Relaxed structures: V5Al2C3

One point defect at a time was put into V5Al2C3: C vacancy (site 2 of 2); Al vacancy; V vacancy (site 3 of 3). The perfect cell has 40 atoms. Its lattice was held, and the atoms relaxed.

A neutral C vacancy (site 2 of 2) in V5Al2C3 (R-3m), 40-atom cell, relaxed in r2SCAN:
{"group": "R3m", "cell": {"a": 5.792, "c": 46.451}, "sites": [["Al", "3a", 0, 0, 0.4039], ["Al", "3a", 0, 0, 0.5956], ["Al", "9b", 0.0001, 0.5001, 0.5961], ["Al", "9b", 0.0006, 0.5003, 0.4039], ["C", "3a", 0, 0, 0.1405], ["C", "3a", 0, 0, 0.9999], ["C", "9b", 0.0001, 0.5, 0.8598], ["C", "9b", 0.0001, 0.5001, 0], ["C", "9b", 0.1672, 0.3344, 0.4739], ["V", "3a", 0, 0, 0.2156], ["V", "3a", 0, 0, 0.3093], ["V", "3a", 0, 0, 0.5005], ["V", "3a", 0, 0, 0.6908], ["V", "3a", 0, 0, 0.7847], ["V", "9b", 0.0001, 0.5, 0.6909], ["V", "9b", 0.0006, 0.5003, 0.3091], ["V", "9b", 0.1674, 0.3348, 0.117], ["V", "9b", 0.1682, 0.3364, 0.5497], ["V", "9b", 0.1718, 0.3435, 0.8327]]}

A neutral C vacancy (site 2 of 2) in V5Al2C3 (R-3m), 40-atom cell, relaxed in PBEsol:
{"group": "R3m", "cell": {"a": 5.767, "c": 46.192}, "sites": [["Al", "3a", 0, 0, 0.4039], ["Al", "3a", 0, 0, 0.5955], ["Al", "9b", 0.0001, 0.5001, 0.5961], ["Al", "9b", 0.0007, 0.5003, 0.4039], ["C", "3a", 0, 0, 0.1405], ["C", "3a", 0, 0, 0.9999], ["C", "9b", 0.0001, 0.5001, 0], ["C", "9b", 0.1667, 0.3334, 0.1931], ["C", "9b", 0.1671, 0.3342, 0.474], ["V", "3a", 0, 0, 0.2155], ["V", "3a", 0, 0, 0.3094], ["V", "3a", 0, 0, 0.5005], ["V", "3a", 0, 0, 0.6906], ["V", "3a", 0, 0, 0.7847], ["V", "9b", 0.0001, 0.5001, 0.6907], ["V", "9b", 0.0006, 0.5003, 0.3092], ["V", "9b", 0.1673, 0.3346, 0.1171], ["V", "9b", 0.1684, 0.3368, 0.5496], ["V", "9b", 0.1717, 0.3433, 0.8327]]}

A neutral Al vacancy in V5Al2C3 (R-3m), 40-atom cell, relaxed in r2SCAN:
{"group": "R3m", "cell": {"a": 5.792, "c": 46.451}, "sites": [["Al", "3a", 0, 0, 0.9037], ["Al", "9b", 0.0004, 0.5002, 0.0961], ["Al", "9b", 0.1667, 0.3334, 0.2371], ["C", "3a", 0, 0, 0.3611], ["C", "3a", 0, 0, 0.4985], ["C", "3a", 0, 0, 0.6404], ["C", "9b", 0.0002, 0.5001, 0.4996], ["C", "9b", 0.0003, 0.5002, 0.3604], ["C", "9b", 0.1668, 0.3335, 0.9737], ["V", "3a", 0, 0, 0.0003], ["V", "3a", 0, 0, 0.1904], ["V", "3a", 0, 0, 0.2839], ["V", "3a", 0, 0, 0.7163], ["V", "3a", 0, 0, 0.8092], ["V", "9b", 0.0002, 0.5001, 0.2839], ["V", "9b", 0.0008, 0.5004, 0.1902], ["V", "9b", 0.0013, 0.5007, 0.7164], ["V", "9b", 0.0042, 0.5021, 0.8089], ["V", "9b", 0.1669, 0.3339, 0.3337]]}

A neutral Al vacancy in V5Al2C3 (R-3m), 40-atom cell, relaxed in PBEsol:
{"group": "R3m", "cell": {"a": 5.767, "c": 46.192}, "sites": [["Al", "3a", 0, 0, 0.9037], ["Al", "9b", 0, 0.5, 0.9038], ["Al", "9b", 0.1668, 0.3337, 0.4294], ["C", "3a", 0, 0, 0.3609], ["C", "3a", 0, 0, 0.4986], ["C", "3a", 0, 0, 0.6405], ["C", "9b", 0.0001, 0.5, 0.3603], ["C", "9b", 0.1667, 0.3334, 0.8329], ["C", "9b", 0.1668, 0.3335, 0.9738], ["V", "3a", 0, 0, 0.0004], ["V", "3a", 0, 0, 0.1902], ["V", "3a", 0, 0, 0.284], ["V", "3a", 0, 0, 0.7162], ["V", "3a", 0, 0, 0.8093], ["V", "9b", 0.0002, 0.5001, 0.284], ["V", "9b", 0.0006, 0.5003, 0.1901], ["V", "9b", 0.0007, 0.5004, 0.7164], ["V", "9b", 0.0029, 0.5014, 0.809], ["V", "9b", 0.1668, 0.3336, 0.3337]]}

A neutral V vacancy (site 3 of 3) in V5Al2C3 (R-3m), 40-atom cell, relaxed in r2SCAN:
{"group": "R3m", "cell": {"a": 5.792, "c": 46.451}, "sites": [["Al", "3a", 0, 0, 0.0959], ["Al", "3a", 0, 0, 0.9048], ["Al", "9b", 0.0064, 0.5032, 0.9047], ["Al", "9b", 0.1669, 0.3337, 0.4292], ["C", "3a", 0, 0, 0.3592], ["C", "3a", 0, 0, 0.5], ["C", "3a", 0, 0, 0.6393], ["C", "9b", 0.1668, 0.3336, 0.8336], ["C", "9b", 0.1668, 0.3337, 0.693], ["C", "9b", 0.1668, 0.3337, 0.973], ["V", "3a", 0, 0, 0.0014], ["V", "3a", 0, 0, 0.1913], ["V", "3a", 0, 0, 0.7155], ["V", "3a", 0, 0, 0.8092], ["V", "9b", 0.0005, 0.5002, 0.1908], ["V", "9b", 0.0005, 0.5003, 0.8093], ["V", "9b", 0.003, 0.5015, 0.9991], ["V", "9b", 0.1674, 0.3348, 0.0492], ["V", "9b", 0.1703, 0.3406, 0.6181]]}

A neutral V vacancy (site 3 of 3) in V5Al2C3 (R-3m), 40-atom cell, relaxed in PBEsol:
{"group": "R3m", "cell": {"a": 5.767, "c": 46.192}, "sites": [["Al", "3a", 0, 0, 0.0959], ["Al", "3a", 0, 0, 0.9049], ["Al", "9b", 0.0068, 0.5034, 0.9049], ["Al", "9b", 0.1669, 0.3338, 0.4292], ["C", "3a", 0, 0, 0.3591], ["C", "3a", 0, 0, 0.5001], ["C", "3a", 0, 0, 0.6394], ["C", "9b", 0.1668, 0.3337, 0.8336], ["C", "9b", 0.1669, 0.3337, 0.6928], ["C", "9b", 0.1683, 0.3366, 0.9729], ["V", "3a", 0, 0, 0.0012], ["V", "3a", 0, 0, 0.1912], ["V", "3a", 0, 0, 0.7154], ["V", "3a", 0, 0, 0.8094], ["V", "9b", 0.0005, 0.5002, 0.1907], ["V", "9b", 0.0006, 0.5003, 0.8095], ["V", "9b", 0.0026, 0.5013, 0.9992], ["V", "9b", 0.1673, 0.3345, 0.0491], ["V", "9b", 0.1702, 0.3404, 0.6181]]}
